Relaxed structures: Ca2Ag

One point defect at a time was put into Ca2Ag: Ca vacancy; Ag vacancy; O interstitial. The perfect cell has 24 atoms. Its lattice was held, and the atoms relaxed.

A neutral Ca vacancy in Ca2Ag (I4/mcm), 24-atom cell, relaxed in r2SCAN:
{"group": "Imm2", "cell": {"a": 10.578, "b": 13.327, "c": 10.578}, "sites": [["Ag", "8e", 0.2419, 0.1171, 0.7491], ["Ag", "8e", 0.249, 0.1273, 0.2528], ["Ca", "2a", 0, 0, 0.1837], ["Ca", "2a", 0, 0, 0.8307], ["Ca", "2b", 0, 0.5, 0.8436], ["Ca", "4c", 0.1742, 0.5, 0.5068], ["Ca", "4c", 0.1749, 0, 0.4997], ["Ca", "4d", 0, 0.2509, 0.6729], ["Ca", "4d", 0, 0.269, 0.3096], ["Ca", "8e", 0.1809, 0.2465, 0.9953]]}

A neutral Ca vacancy in Ca2Ag (I4/mcm), 24-atom cell, relaxed in PBEsol:
{"group": "Imm2", "cell": {"a": 10.457, "b": 13.046, "c": 10.457}, "sites": [["Ag", "8e", 0.2423, 0.117, 0.7488], ["Ag", "8e", 0.2489, 0.1278, 0.2525], ["Ca", "2a", 0, 0, 0.1828], ["Ca", "2a", 0, 0, 0.8312], ["Ca", "2b", 0, 0.5, 0.846], ["Ca", "4c", 0.1737, 0.5, 0.5069], ["Ca", "4c", 0.1737, 0, 0.4987], ["Ca", "4d", 0, 0.2508, 0.6725], ["Ca", "4d", 0, 0.2699, 0.3102], ["Ca", "8e", 0.1798, 0.2467, 0.9958]]}

A neutral Ag vacancy in Ca2Ag (I4/mcm), 24-atom cell, relaxed in r2SCAN:
{"group": "I422", "cell": {"a": 10.578, "c": 13.327}, "sites": [["Ag", "2a", 0, 0, 0], ["Ag", "4c", 0, 0.5, 0], ["Ag", "4d", 0, 0.5, 0.25], ["Ag", "4e", 0, 0, 0.2406], ["Ca", "16k", 0.0731, 0.2506, 0.3721], ["Ca", "16k", 0.076, 0.2514, 0.8765]]}

A neutral Ag vacancy in Ca2Ag (I4/mcm), 24-atom cell, relaxed in PBEsol:
{"group": "I422", "cell": {"a": 10.457, "c": 13.046}, "sites": [["Ag", "2a", 0, 0, 0], ["Ag", "4c", 0, 0.5, 0], ["Ag", "4d", 0, 0.5, 0.25], ["Ag", "4e", 0, 0, 0.2395], ["Ca", "16k", 0.0736, 0.2503, 0.372], ["Ca", "16k", 0.0771, 0.2515, 0.8766]]}

A neutral O interstitial in Ca2Ag (I4/mcm), 24-atom cell, relaxed in r2SCAN:
{"group": "I-4m2", "cell": {"a": 10.578, "c": 13.327}, "sites": [["Ag", "8g", 0.2488, 0.2488, 0], ["Ag", "8h", 0.2435, 0.2565, 0.75], ["Ca", "8i", 0, 0.1706, 0.1228], ["Ca", "8i", 0, 0.1768, 0.621], ["Ca", "8i", 0, 0.3247, 0.8761], ["Ca", "8i", 0, 0.3376, 0.3602], ["O", "2c", 0, 0.5, 0.25]]}

A neutral O interstitial in Ca2Ag (I4/mcm), 24-atom cell, relaxed in PBEsol:
{"group": "I-4m2", "cell": {"a": 10.457, "c": 13.046}, "sites": [["Ag", "8g", 0.249, 0.249, 0], ["Ag", "8h", 0.2436, 0.2564, 0.75], ["Ca", "8i", 0, 0.1706, 0.1234], ["Ca", "8i", 0, 0.1763, 0.6213], ["Ca", "8i", 0, 0.3254, 0.8762], ["Ca", "8i", 0, 0.3375, 0.3615], ["O", "2c", 0, 0.5, 0.25]]}
